Relaxed point defects in Al2SnO4 (Ama2)

Each is one defect in a periodic cell, named by the atoms that it adds and removes. Nearby atoms may have rearranged, and its site needn't be the most stable one. Unless it was free, the lattice is the bulk crystal's, which may come from another functional.

One interstitial Mg atom (Al16MgO32Sn8, charge -2), loosely relaxed in r2SCAN:
57
Lattice="8.3098 0 -5.0338 -8.3098 0 -5.0338 0 9.4021 -5.0338" pbc="T T T"
O 0.013 9.33 -14.49
Sn -2.002 8.879 -12.666
Al 0.561 6.224 -12.435
O 0.023 4.678 -11.795
O 2.207 6.329 -11.821
O -3.512 7.441 -11.824
O -0.464 7.547 -11.734
Sn -2.848 4.567 -10.135
Sn 2.895 4.86 -10.124
Al -3.7 7.814 -10.113
Al 4.614 7.822 -10.083
Al 0.458 1.511 -10.001
Al -0.446 7.838 -10
Mg 0.027 4.677 -9.702
O 2.12 1.632 -9.363
O -3.492 2.644 -9.28
O 3.478 6.806 -9.263
O -4.882 6.867 -9.267
O -2.098 7.7 -9.342
O 6.225 7.66 -9.344
O -0.405 2.761 -9.2
O 0.432 6.599 -9.198
O 4.059 4.67 -7.971
O -3.994 4.779 -7.975
Sn 2.032 0.487 -7.586
Al -3.681 3.11 -7.605
Al 4.602 3.055 -7.623
Al 3.694 6.323 -7.593
Al -4.581 6.376 -7.613
Sn -1.998 8.912 -7.605
Al -0.511 3.05 -7.476
Al 0.531 6.319 -7.473
O 0.03 4.678 -7.429
O 3.527 1.926 -6.781
O -4.785 1.99 -6.795
O -2.129 3.009 -6.785
O 6.121 3.064 -6.792
O 2.143 6.392 -6.768
O -3.519 7.508 -6.772
O 0.487 1.829 -6.663
O -0.481 7.531 -6.665
Al -4.577 1.592 -5.087
Al 3.715 1.592 -5.058
Sn -2.424 4.392 -5.079
Sn 2.459 5.036 -5.047
Al 0.407 1.653 -4.904
Al -0.403 7.701 -4.907
O -4.086 0.018 -4.749
O 4.199 0.017 -4.645
O -0.019 0.026 -4.423
O 2.095 1.698 -4.323
O -3.435 2.589 -4.252
O -0.495 2.855 -4.077
O 0.509 6.507 -4.079
Sn 2.046 0.52 -2.587
Al -0.539 3.141 -2.368
O 0.477 1.809 -1.667

One interstitial Mg atom (Al16MgO32Sn8, charge -1, atomic moments summing to 0.5 μB), loosely relaxed in r2SCAN:
57
Lattice="8.3098 0 -5.0338 -8.3098 0 -5.0338 0 9.4021 -5.0338" pbc="T T T"
O -0.072 9.348 -14.497
Sn -2.042 8.916 -12.757
Al 0.551 6.226 -12.502
O 2.222 6.215 -11.962
O -0.016 4.674 -11.908
O -3.57 7.484 -11.895
O -0.45 7.53 -11.805
Sn 2.977 4.837 -10.181
Al -3.717 7.826 -10.185
Sn -2.808 4.563 -10.089
Al -0.486 7.777 -10.065
Al 4.607 7.836 -10.131
Al 0.438 1.526 -9.964
Mg 0.189 4.626 -9.9
O -0.053 9.358 -9.491
O 2.114 1.574 -9.352
O -4.899 6.844 -9.368
O -2.131 7.639 -9.403
O 6.21 7.613 -9.386
O -3.528 2.692 -9.255
O 0.345 6.489 -9.251
O 3.457 6.797 -9.341
O -0.343 2.854 -9.155
O -3.778 4.852 -7.969
O 3.958 4.69 -7.79
Al -4.544 6.391 -7.704
Al 3.622 6.381 -7.651
Sn -2.054 8.981 -7.74
Al 4.559 3.073 -7.579
Al -3.651 3.156 -7.56
Sn 2.05 0.475 -7.541
Al 0.445 6.334 -7.518
Al -0.451 3.092 -7.416
O 0.088 4.699 -7.108
O -4.777 2.037 -6.763
O -2.089 2.998 -6.758
O 6.099 3.044 -6.776
O 2.067 6.512 -6.818
O -3.589 7.593 -6.834
O 0.507 1.803 -6.661
O 3.518 1.91 -6.735
O -0.535 7.572 -6.733
Al -4.572 1.593 -5.059
Sn 2.112 5.218 -5.112
Al 3.711 1.584 -5.011
Sn -2.325 4.348 -5.047
Al -0.45 7.734 -4.985
Al 0.399 1.58 -4.907
O -4.003 0.036 -4.727
O 4.256 0.025 -4.576
O 2.078 1.665 -4.297
O -3.483 2.636 -4.211
O 0.534 6.5 -4.195
O -0.515 2.802 -4.104
Sn 2.052 0.554 -2.516
Al -0.582 3.102 -2.394
O 0.461 1.838 -1.632

One interstitial Mg atom (Al16MgO32Sn8, charge +1, atomic moments summing to 0.5 μB), loosely relaxed in r2SCAN:
57
Lattice="8.3098 0 -5.0338 -8.3098 0 -5.0338 0 9.4021 -5.0338" pbc="T T T"
Al 0.509 6.251 -12.646
Sn -1.993 8.951 -12.619
O 2.072 6.484 -11.807
O -0.544 7.439 -11.811
O -3.581 7.583 -11.808
Sn 1.978 5.238 -10.054
Al -0.394 7.792 -10.079
Al 4.509 7.753 -10.074
Al -3.704 7.866 -10.064
Al 0.451 1.652 -10.04
Sn -1.862 4.421 -10.047
O 3.669 9.255 -9.668
O 0.355 9.335 -9.629
O -0.036 0.07 -9.522
O 2.083 1.766 -9.35
O -2.029 7.806 -9.386
O 6.147 7.845 -9.389
O -3.435 2.505 -9.265
O -4.706 6.635 -9.306
O -0.488 2.899 -9.211
O 3.59 6.514 -9.233
O 0.609 6.665 -9.172
Sn 2.047 9.347 -8.089
Sn 2.083 0.45 -7.698
Al -3.547 3.039 -7.627
O -7.824 4.48 -7.567
Al -4.668 6.236 -7.598
Sn -2.193 8.92 -7.577
Mg -6.2 3.193 -7.473
Al -0.371 3.162 -7.485
Al 3.702 6.338 -7.484
Al 4.52 3.157 -7.45
O -4.547 4.489 -7.406
Al 0.44 6.377 -7.442
O 0.133 4.744 -6.992
O 3.946 4.718 -6.961
O -2.02 3.105 -6.779
O 6.183 3.184 -6.825
O 2.079 6.584 -6.79
O -3.594 7.384 -6.761
O -0.593 7.621 -6.754
O 3.574 1.846 -6.739
O 0.584 1.888 -6.73
O -4.697 1.989 -6.746
Sn 2.119 5.174 -5.203
Al 0.475 1.638 -5.012
Al 3.663 1.584 -5.012
Al -4.601 1.653 -5.024
Sn -2.085 4.179 -4.977
Al -0.479 7.883 -5.009
O -4.13 0.06 -4.515
O 0.517 6.636 -4.287
O 2.063 1.917 -4.169
O -0.721 2.647 -4.229
O -3.659 2.911 -4.177
Al -0.561 3.066 -2.514
O 0.567 1.987 -1.701

One interstitial Na atom (Al16NaO32Sn8, charge +1), loosely relaxed in r2SCAN:
57
Lattice="8.3098 0 -5.0338 -8.3098 0 -5.0338 0 9.4021 -5.0338" pbc="T T T"
Al 0.441 6.268 -12.566
Sn -2.015 8.921 -12.602
O 0.037 4.612 -12.241
O 2.079 6.356 -11.84
O -0.537 7.503 -11.75
O -3.578 7.563 -11.759
Al 0.443 1.61 -10.074
Sn -2.096 4.217 -10.114
Sn 2.078 5.232 -10.013
Al -3.689 7.838 -10.018
Al -0.396 7.814 -10.013
Al 4.551 7.813 -10.015
O 0.248 9.366 -9.557
O 3.905 9.364 -9.56
O -0.009 0.029 -9.521
O 2.077 1.74 -9.383
O -3.519 2.745 -9.292
O -0.517 2.881 -9.281
O -4.686 6.594 -9.266
O -2.036 7.754 -9.329
O 6.191 7.754 -9.33
O 0.56 6.559 -9.218
O 3.597 6.557 -9.22
Sn 2.079 0.422 -7.701
Sn -2.139 8.922 -7.566
Al -3.569 3.019 -7.55
Al -0.353 3.12 -7.535
Al 4.509 3.121 -7.536
Na -6.232 3.461 -7.506
Al -4.594 6.267 -7.535
Al 0.437 6.333 -7.469
Al 3.718 6.334 -7.471
O -4.191 4.61 -7.21
O 0.108 4.704 -7.001
O 4.048 4.705 -7.001
O 0.59 1.845 -6.767
O 3.565 1.847 -6.768
O -4.662 1.861 -6.786
O -1.984 3.003 -6.819
O 6.138 3.005 -6.821
O 2.078 6.521 -6.787
O -3.615 7.501 -6.718
O -0.576 7.563 -6.724
Sn -2.057 4.22 -5.08
Sn 2.079 5.226 -5.128
Al -4.599 1.611 -5.04
Al 0.48 1.616 -5.03
Al 3.675 1.615 -5.031
Al -0.465 7.836 -4.982
O -4.146 0.03 -4.489
O -0.635 2.748 -4.258
O 2.078 1.871 -4.248
O -3.639 2.883 -4.249
O 0.532 6.594 -4.23
Sn 2.077 0.255 -2.797
Al -0.585 3.022 -2.516
O 0.507 1.862 -1.753

One interstitial Na atom (Al16NaO32Sn8, charge -1), loosely relaxed in r2SCAN:
57
Lattice="8.3098 0 -5.0338 -8.3098 0 -5.0338 0 9.4021 -5.0338" pbc="T T T"
Al 0.423 6.28 -12.556
Sn -2.062 8.885 -12.591
O -0.175 4.669 -12.362
O 2.078 6.333 -12.128
O -3.599 7.537 -11.792
O -0.55 7.524 -11.743
Sn -2.182 4.32 -10.297
Al 0.43 1.67 -10.139
Al -3.678 7.875 -10.064
Al -0.37 7.78 -9.995
Al 4.515 7.762 -9.992
O -0.044 0.08 -9.644
O 3.89 9.348 -9.59
O 0.249 9.366 -9.585
O 2.072 1.712 -9.458
Sn 2.07 4.695 -9.457
O -3.502 2.723 -9.382
O -2.04 7.789 -9.355
O 6.187 7.783 -9.357
O -0.451 2.947 -9.303
O -4.627 6.644 -9.275
O 0.485 6.503 -9.19
O 3.659 6.491 -9.176
Sn 2.077 0.449 -7.751
Al -3.537 3.018 -7.65
Al 4.511 3.14 -7.559
Al -0.339 3.161 -7.562
Al 0.499 6.227 -7.464
Al 3.663 6.234 -7.45
Al -4.578 6.27 -7.53
Sn -2.096 8.877 -7.548
O -3.984 4.656 -7.364
Na -6.223 3.747 -7.248
O -4.669 1.909 -6.858
O -1.98 2.897 -6.873
O 6.144 2.892 -6.866
O 3.55 1.849 -6.81
O 0.609 1.862 -6.81
O -0.173 4.741 -6.779
O 4.307 4.725 -6.805
O -0.55 7.537 -6.764
O -3.604 7.504 -6.704
O 2.078 6.557 -6.642
Sn -1.974 4.334 -5.277
Al 0.479 1.615 -5.076
Al 3.675 1.599 -5.076
Al -4.595 1.67 -5.104
Al -0.484 7.87 -5.034
Sn 2.073 5.348 -4.945
O -4.131 0.078 -4.605
O 2.079 1.873 -4.306
O -0.642 2.752 -4.346
O -3.704 2.929 -4.262
O 0.465 6.644 -4.237
Sn 2.071 0.337 -2.801
Al -0.612 3.032 -2.612
O 0.518 1.917 -1.824

One interstitial Na atom (Al16NaO32Sn8, atomic moments summing to 0.5 μB), loosely relaxed in r2SCAN:
57
Lattice="8.3098 0 -5.0338 -8.3098 0 -5.0338 0 9.4021 -5.0338" pbc="T T T"
Sn -2.038 8.901 -12.581
Al 0.436 6.27 -12.536
O -0.124 4.642 -12.323
O 2.076 6.307 -11.948
O -3.597 7.556 -11.762
O -0.548 7.516 -11.739
Sn -2.142 4.279 -10.257
Al 0.435 1.648 -10.129
Al -0.38 7.801 -9.999
Al 4.531 7.795 -9.999
Al -3.685 7.862 -10.027
Sn 2.08 4.952 -9.702
O -0.033 0.07 -9.587
O 0.253 9.375 -9.595
O 3.893 9.368 -9.599
O 2.076 1.725 -9.449
O -3.509 2.737 -9.372
O -0.479 2.93 -9.322
O -2.037 7.776 -9.335
O 6.188 7.776 -9.335
O 0.521 6.528 -9.199
O 3.632 6.523 -9.195
O -4.676 6.64 -9.249
Sn 2.078 0.425 -7.751
Al -3.549 3.014 -7.636
Al -0.366 3.13 -7.575
Al 4.521 3.127 -7.575
Al -4.595 6.267 -7.507
Al 0.451 6.286 -7.457
Al 3.702 6.287 -7.453
Sn -2.121 8.898 -7.546
Na -6.231 3.622 -7.354
O -4.035 4.639 -7.305
O -1.988 2.903 -6.863
O 6.142 2.903 -6.863
O -0.08 4.721 -6.906
O 4.225 4.717 -6.91
O -4.674 1.893 -6.847
O 0.612 1.863 -6.82
O 3.543 1.86 -6.821
O 2.076 6.51 -6.717
O -3.609 7.508 -6.705
O -0.559 7.556 -6.73
Sn -2.012 4.283 -5.227
Al -4.593 1.648 -5.095
Al 0.485 1.622 -5.081
Al 3.669 1.616 -5.083
Sn 2.075 5.323 -5.006
Al -0.473 7.862 -4.994
O -4.127 0.069 -4.55
O 2.078 1.893 -4.294
O -0.642 2.749 -4.337
O -3.676 2.926 -4.287
O 0.514 6.638 -4.213
Sn 2.076 0.318 -2.814
Al -0.607 3.018 -2.6
O 0.519 1.895 -1.813

One interstitial Li atom (Al16LiO32Sn8, charge +1), loosely relaxed in r2SCAN:
57
Lattice="8.3098 0 -5.0338 -8.3098 0 -5.0338 0 9.4021 -5.0338" pbc="T T T"
Al 0.481 6.285 -12.568
Sn -2.03 8.908 -12.588
O 0.229 4.59 -12.266
O 2.076 6.49 -11.792
O -0.561 7.479 -11.759
O -3.589 7.558 -11.773
Al 0.462 1.63 -10.074
Sn -2.11 4.212 -10.106
Sn 2.076 5.218 -10.07
Al -3.705 7.841 -10.03
Al -0.393 7.807 -10.021
Al 4.547 7.806 -10.022
O 0.031 0.033 -9.559
O 0.282 9.355 -9.567
O 3.869 9.354 -9.57
O 2.077 1.783 -9.349
O -3.52 2.745 -9.291
O -0.533 2.871 -9.279
O -4.694 6.597 -9.267
O -2.044 7.782 -9.348
O 6.198 7.785 -9.349
O 0.538 6.539 -9.225
O 3.617 6.537 -9.225
Sn 2.076 0.437 -7.704
Al -3.646 3.052 -7.556
Sn -2.126 8.905 -7.554
Al -0.396 3.114 -7.53
Al 4.549 3.113 -7.532
Al -4.638 6.284 -7.535
Al 0.436 6.307 -7.478
Al 3.72 6.307 -7.478
Li -6.232 3.168 -7.388
O -4.392 4.587 -7.236
O 0.058 4.695 -6.984
O 4.099 4.695 -6.984
O -4.743 1.902 -6.785
O 0.562 1.85 -6.756
O 3.589 1.851 -6.758
O -2.049 3.042 -6.838
O 6.202 3.038 -6.839
O 2.078 6.484 -6.806
O -3.595 7.475 -6.725
O -0.565 7.558 -6.738
Sn -2.047 4.214 -5.069
Sn 2.077 5.201 -5.126
Al -4.618 1.627 -5.04
Al 0.488 1.619 -5.019
Al 3.665 1.619 -5.022
Al -0.449 7.843 -4.996
O -4.187 0.031 -4.526
O -0.636 2.746 -4.257
O 2.077 1.894 -4.208
O -3.624 2.87 -4.246
O 0.539 6.598 -4.232
Sn 2.08 0.201 -2.821
Al -0.51 3.052 -2.521
O 0.59 1.905 -1.751

One interstitial Li atom (Al16LiO32Sn8, charge -1), loosely relaxed in r2SCAN:
57
Lattice="8.3098 0 -5.0338 -8.3098 0 -5.0338 0 9.4021 -5.0338" pbc="T T T"
Sn -2.013 8.927 -12.729
Al 0.542 6.235 -12.523
O -0.014 4.672 -12.022
O 2.244 6.217 -12.014
O -3.555 7.526 -11.875
O -0.46 7.532 -11.816
Sn 2.91 4.782 -10.402
Al -3.71 7.905 -10.169
Sn -2.537 4.364 -10.131
Al -0.47 7.733 -10.059
Al 4.623 7.709 -10.11
Al 0.417 1.619 -9.998
Li 0.259 4.655 -10.033
O 4.056 9.259 -9.64
O -0.062 0.012 -9.519
O -0.033 9.332 -9.518
O 2.088 1.612 -9.364
O -4.876 6.852 -9.435
O -2.128 7.64 -9.397
O 6.249 7.662 -9.394
O -3.518 2.585 -9.317
O 0.361 6.429 -9.289
O 3.718 6.465 -9.252
O -0.389 2.951 -9.2
O -3.82 4.799 -8.185
Al -4.509 6.34 -7.789
Sn -2.03 8.927 -7.699
Sn 2.021 0.431 -7.608
Al -3.676 3.153 -7.623
Al 0.461 6.278 -7.573
Al 4.576 3.038 -7.468
Al -0.429 3.121 -7.454
Al 3.718 6.267 -7.517
O 0.065 4.704 -6.938
O 4.179 4.67 -6.911
O 2.086 6.435 -6.874
O 3.529 1.813 -6.753
O -4.756 2.016 -6.779
O 6.175 2.912 -6.798
O -2.094 3.013 -6.834
O -3.549 7.467 -6.823
O -0.496 7.551 -6.767
O 0.514 1.798 -6.715
Sn -2.305 4.365 -5.162
Sn 1.985 5.203 -5.123
Al 3.676 1.474 -5.026
Al 0.395 1.552 -4.958
Al -4.597 1.664 -5.045
Al -0.423 7.793 -5.025
O -3.953 0.132 -4.695
O 2.057 1.669 -4.296
O -0.567 2.767 -4.184
O -3.675 2.867 -4.161
O 0.537 6.56 -4.212
Sn 2.047 0.524 -2.526
Al -0.531 3.091 -2.47
O 0.509 1.857 -1.678

One interstitial Li atom (Al16LiO32Sn8, atomic moments summing to 0.5 μB), loosely relaxed in r2SCAN:
57
Lattice="8.3098 0 -5.0338 -8.3098 0 -5.0338 0 9.4021 -5.0338" pbc="T T T"
O 0.165 9.355 -14.683
Sn -2.106 8.893 -12.618
Al 0.448 6.284 -12.504
O -0.086 4.711 -11.966
O 2.078 6.481 -11.781
O -3.569 7.459 -11.768
O -0.552 7.56 -11.787
Sn -1.987 4.255 -10.263
Al 0.473 1.58 -10.163
Sn 2.078 5.268 -10.072
Al -0.459 7.858 -10.052
Al 4.616 7.858 -10.05
Al -3.749 7.76 -10.031
O -4.319 9.353 -9.653
O 2.079 1.812 -9.409
O -0.627 2.739 -9.412
O -3.663 2.923 -9.358
O -2.097 7.733 -9.35
O 0.537 6.636 -9.286
O 3.618 6.636 -9.287
O 6.254 7.733 -9.349
O -4.665 6.505 -9.212
Sn 2.078 0.391 -7.797
Al -0.501 3.022 -7.674
Al 4.658 3.019 -7.675
Al -3.743 3.127 -7.61
Sn -2.047 8.894 -7.585
Al -4.6 6.285 -7.467
Al 0.461 6.294 -7.546
Al 3.696 6.292 -7.548
O 0.119 4.599 -7.372
O 4.037 4.597 -7.38
Li 2.079 4.184 -7.15
O 3.615 1.848 -6.864
O -4.722 1.855 -6.866
O 0.543 1.85 -6.864
O -2.094 2.974 -6.931
O 6.251 2.972 -6.932
O -4.071 4.709 -6.935
O 2.079 6.367 -6.913
O -3.6 7.561 -6.751
O -0.583 7.463 -6.734
Sn -2.164 4.254 -5.226
Al -4.626 1.578 -5.13
Al 0.44 1.642 -5.109
Al 3.716 1.641 -5.109
Al -0.404 7.762 -4.996
O -0.024 0.064 -4.562
O 4.178 0.063 -4.559
Sn 2.082 4.95 -4.64
O 2.078 1.73 -4.426
O -3.524 2.736 -4.379
O -0.488 2.926 -4.325
O 0.513 6.504 -4.182
Sn 2.08 0.435 -2.739
Al -0.409 3.128 -2.576
O 0.57 1.856 -1.832

One interstitial Co atom (Al16CoO32Sn8, charge +3, atomic moments summing to 3.6 μB), loosely relaxed in r2SCAN:
57
Lattice="8.3098 0 -5.0338 -8.3098 0 -5.0338 0 9.4021 -5.0338" pbc="T T T"
O 0.351 9.312 -14.69
Al 0.423 6.356 -12.511
Sn -2.125 8.9 -12.531
O 0.218 4.707 -11.97
O 2.078 6.593 -11.854
O -3.556 7.356 -11.768
O -0.529 7.629 -11.735
Sn 2.079 5.267 -10.285
Al 0.486 1.569 -10.13
Sn -2.015 4.212 -10.103
Al -3.735 7.792 -10.05
Al -0.383 7.905 -9.981
Al 4.538 7.905 -9.982
O -4.505 9.312 -9.659
O -0.637 2.683 -9.353
O -2.072 7.911 -9.369
O 6.227 7.911 -9.37
O 2.079 1.956 -9.294
O -3.62 2.9 -9.307
O 0.554 6.59 -9.288
O 3.602 6.591 -9.288
O -4.641 6.527 -9.221
Co 2.079 3.73 -8.263
Sn 2.08 0.197 -7.874
Al -0.538 2.943 -7.597
Al 4.698 2.944 -7.599
Al -3.808 3.165 -7.561
Al 0.488 6.23 -7.566
Al 3.669 6.23 -7.567
Al -4.577 6.355 -7.478
Sn -2.029 8.901 -7.495
O 0.391 4.446 -7.409
O 3.768 4.446 -7.41
O -2.135 3.156 -6.91
O 6.294 3.154 -6.909
O -4.37 4.706 -6.937
O 0.425 1.713 -6.815
O 3.734 1.713 -6.817
O -4.758 1.814 -6.848
O 2.078 6.454 -6.784
O -0.598 7.355 -6.734
O -3.626 7.629 -6.702
Al -4.639 1.569 -5.098
Al 0.451 1.663 -5.073
Al 3.706 1.664 -5.075
Sn -2.136 4.213 -5.07
Sn 2.078 5.23 -4.99
Al -0.42 7.792 -5.015
O 0.308 0.034 -4.357
O 3.85 0.034 -4.359
O 2.079 1.95 -4.391
O -3.515 2.683 -4.321
O -0.531 2.901 -4.273
O 0.487 6.527 -4.186
Sn 2.079 0.562 -2.878
Al -0.343 3.165 -2.527
O 0.606 1.813 -1.814

One interstitial Co atom (Al16CoO32Sn8, charge +1, atomic moments summing to 2 μB), loosely relaxed in r2SCAN:
57
Lattice="8.3098 0 -5.0338 -8.3098 0 -5.0338 0 9.4021 -5.0338" pbc="T T T"
O 0.016 9.382 -14.536
Sn -2.044 8.946 -12.687
Al 0.494 6.311 -12.523
O 0.004 4.7 -12.068
O 2.151 6.406 -11.883
O -3.587 7.528 -11.827
O -0.51 7.564 -11.791
Sn 2.567 4.947 -10.358
Sn -2.539 4.423 -10.338
Al -3.702 7.818 -10.09
Al 4.638 7.796 -10.069
Al 0.465 1.561 -10.044
Al -0.451 7.822 -10.047
Co 0.027 4.683 -9.889
O -4.151 9.399 -9.582
O 4.154 9.385 -9.584
O 0.004 9.4 -9.496
O 2.096 1.699 -9.355
O -2.086 7.696 -9.364
O -0.444 2.842 -9.261
O -3.674 2.885 -9.304
O -4.672 6.533 -9.347
O 0.45 6.535 -9.265
O 3.696 6.475 -9.311
O 6.255 7.67 -9.345
Sn 2.057 0.435 -7.646
Al 4.579 3.037 -7.591
Al -4.558 6.354 -7.612
Sn -2.038 8.948 -7.647
Al -3.711 3.095 -7.544
Al -0.443 3.068 -7.521
Al 0.455 6.307 -7.525
Al 3.729 6.287 -7.543
O -4.215 4.712 -7.03
O 0.012 4.687 -7.038
O 4.238 4.68 -7.009
O 2.1 6.38 -6.856
O -4.711 1.865 -6.784
O 3.576 1.853 -6.773
O -2.086 3.002 -6.846
O 6.183 2.98 -6.84
O -3.558 7.528 -6.777
O 0.525 1.822 -6.734
O -0.513 7.554 -6.739
Sn -1.981 4.232 -5.109
Sn 2.001 5.151 -5.119
Al -4.598 1.581 -5.047
Al 0.436 1.591 -4.99
Al 3.686 1.579 -5.031
Al -0.42 7.79 -4.996
O 2.071 1.715 -4.306
O -3.629 2.866 -4.296
O -0.548 2.846 -4.212
O 0.566 6.538 -4.218
Sn 2.059 0.441 -2.615
Al -0.476 3.083 -2.45
O 0.529 1.828 -1.719

One interstitial Co atom (Al16CoO32Sn8, charge -1), loosely relaxed in r2SCAN:
57
Lattice="8.3098 0 -5.0338 -8.3098 0 -5.0338 0 9.4021 -5.0338" pbc="T T T"
O -0.006 9.362 -14.689
Sn -2.083 8.927 -12.731
Al 0.476 6.306 -12.526
O 0.015 4.703 -12.068
O 2.112 6.407 -11.872
O -3.652 7.542 -11.856
O -0.563 7.557 -11.831
Sn 2.418 4.916 -10.279
Sn -2.408 4.47 -10.24
Al 0.465 1.567 -10.081
Al -3.74 7.821 -10.113
Al -0.464 7.838 -10.088
Al 4.575 7.783 -10.089
Co 0.009 4.703 -9.591
O 4.145 9.39 -9.604
O 2.102 1.699 -9.4
O -2.104 7.715 -9.412
O 6.216 7.673 -9.401
O -3.561 2.804 -9.305
O -0.457 2.82 -9.299
O -4.763 6.64 -9.34
O 0.456 6.584 -9.307
O 3.581 6.562 -9.308
Sn 2.061 0.533 -7.634
Al -3.631 3.104 -7.569
Al 4.619 3.079 -7.605
Al -0.337 3.334 -7.572
Al 0.339 6.072 -7.577
Al -4.618 6.332 -7.63
Al 3.634 6.294 -7.566
Sn -2.06 8.877 -7.639
O -4.138 4.721 -7.223
O 4.136 4.684 -7.165
O -1.999 3.057 -6.883
O 2 6.349 -6.89
O -4.657 1.867 -6.813
O 3.625 1.855 -6.792
O 0.6 1.981 -6.792
O 6.206 3.013 -6.828
O -0.597 7.43 -6.803
O -3.618 7.542 -6.802
O -0.004 4.707 -6.398
Al -4.572 1.601 -5.067
Al 0.454 1.657 -5.058
Sn -1.914 4.289 -5.141
Sn 1.923 5.121 -5.147
Al -0.451 7.749 -5.068
Al 3.734 1.6 -5.048
O -4.15 0.01 -4.59
O 0.005 0.042 -4.62
O 2.095 1.731 -4.354
O -3.561 2.787 -4.285
O -0.527 2.856 -4.206
O 0.525 6.549 -4.214
Sn 2.086 0.475 -2.648
Al -0.469 3.105 -2.451
O 0.563 1.847 -1.755

One interstitial Co atom (Al16CoO32Sn8, charge -3), loosely relaxed in r2SCAN:
57
Lattice="8.3098 0 -5.0338 -8.3098 0 -5.0338 0 9.4021 -5.0338" pbc="T T T"
Al 0.345 6.342 -12.512
O -0.231 4.735 -12.207
O 2.014 6.22 -11.86
O -0.524 7.547 -11.625
O -3.638 7.55 -11.626
Sn -2.074 4.29 -10.34
Al 0.554 1.686 -10.178
Al 4.623 7.936 -10.05
Sn 2.148 5.219 -9.997
Al -3.722 7.781 -9.907
Al -0.432 7.777 -9.906
O 0.233 0.074 -9.612
O 6.232 7.637 -9.529
O -4.692 9.183 -9.47
O 0.548 9.175 -9.482
O 2.163 1.836 -9.448
O -3.691 2.926 -9.38
O -0.464 2.923 -9.381
O -4.685 6.432 -9.215
O 0.527 6.424 -9.214
O 3.594 6.67 -9.208
O -2.077 7.639 -9.203
Sn 2.022 0.284 -7.934
Al 4.627 3.089 -7.658
Al -3.734 3.094 -7.625
Al -0.421 3.09 -7.625
Al -4.626 6.288 -7.456
Al 0.47 6.283 -7.456
Al 3.807 6.341 -7.478
O 4.383 4.734 -7.176
O -2.078 2.968 -6.967
O -3.992 4.721 -7.006
O -0.168 4.718 -7.003
Sn -2.069 0.092 -6.94
O -4.728 1.893 -6.859
O 0.58 1.896 -6.859
O 3.612 1.906 -6.876
O 6.233 2.891 -6.901
O 2.138 6.219 -6.825
O -3.867 7.618 -6.719
O -0.295 7.61 -6.722
Sn -2.067 4.525 -5.428
Al -4.514 1.436 -5.143
Al 0.361 1.433 -5.144
Al 3.6 1.688 -5.14
Sn 2.011 5.221 -4.961
Al -0.469 7.935 -5.02
Co -2.071 1.467 -4.909
O 3.925 0.077 -4.566
O 1.99 1.84 -4.412
O -3.559 2.828 -4.364
O -0.596 2.836 -4.369
O 0.559 6.668 -4.175
Sn -2.075 0.062 -2.884
Sn 2.135 0.287 -2.904
Al -0.472 3.09 -2.627
O 0.544 1.909 -1.846

One interstitial Co atom (Al16CoO32Sn8, charge -2, atomic moments summing to 0.5 μB), relaxed in r2SCAN:
57
Lattice="8.3098 0 -5.0338 -8.3098 0 -5.0338 0 9.4021 -5.0338" pbc="T T T"
O 0.018 9.343 -14.701
Sn -2.113 8.901 -12.713
Al 0.499 6.282 -12.487
O -0.001 4.703 -12.016
O 2.141 6.326 -11.87
O -0.554 7.551 -11.822
Sn 2.461 4.817 -10.166
Al 0.498 1.551 -10.077
Sn -2.443 4.588 -10.148
Al -3.764 7.788 -10.143
Al -0.488 7.849 -10.082
Al 4.546 7.799 -10.084
O -4.132 9.401 -9.732
Co 0.01 4.703 -9.545
O 2.148 1.684 -9.413
O -2.135 7.696 -9.414
O 6.198 7.679 -9.402
O -3.494 2.759 -9.314
O -0.372 2.791 -9.261
O 0.392 6.615 -9.268
O 3.494 6.646 -9.317
O -4.862 6.738 -9.314
Sn 2.069 0.542 -7.625
Al -3.553 3.121 -7.603
Al 4.606 3.066 -7.622
Al -0.314 3.346 -7.561
Al 0.317 6.068 -7.564
Al -4.61 6.34 -7.633
Al 3.551 6.286 -7.605
Sn -2.075 8.867 -7.642
O 3.845 4.597 -7.505
O -3.864 4.805 -7.506
O 3.646 1.815 -6.789
O -4.639 1.927 -6.841
O 0.643 1.997 -6.77
O -1.958 3.008 -6.835
O 6.167 3.079 -6.826
O 1.958 6.411 -6.832
O -0.642 7.415 -6.78
O 4.648 7.472 -6.848
O -3.65 7.59 -6.798
O 0.003 4.707 -6.359
Al -4.53 1.605 -5.103
Sn -1.947 4.263 -5.107
Sn 1.942 5.137 -5.112
Al -0.459 7.731 -5.051
Al 3.759 1.608 -5.042
Al 0.457 1.676 -5.041
O -0.022 0.061 -4.634
O 4.151 0.001 -4.532
O 2.109 1.735 -4.354
O -3.442 2.665 -4.27
O -0.502 2.874 -4.173
O 0.497 6.53 -4.18
Sn 2.117 0.508 -2.636
Al -0.501 3.122 -2.411
O 0.557 1.854 -1.748
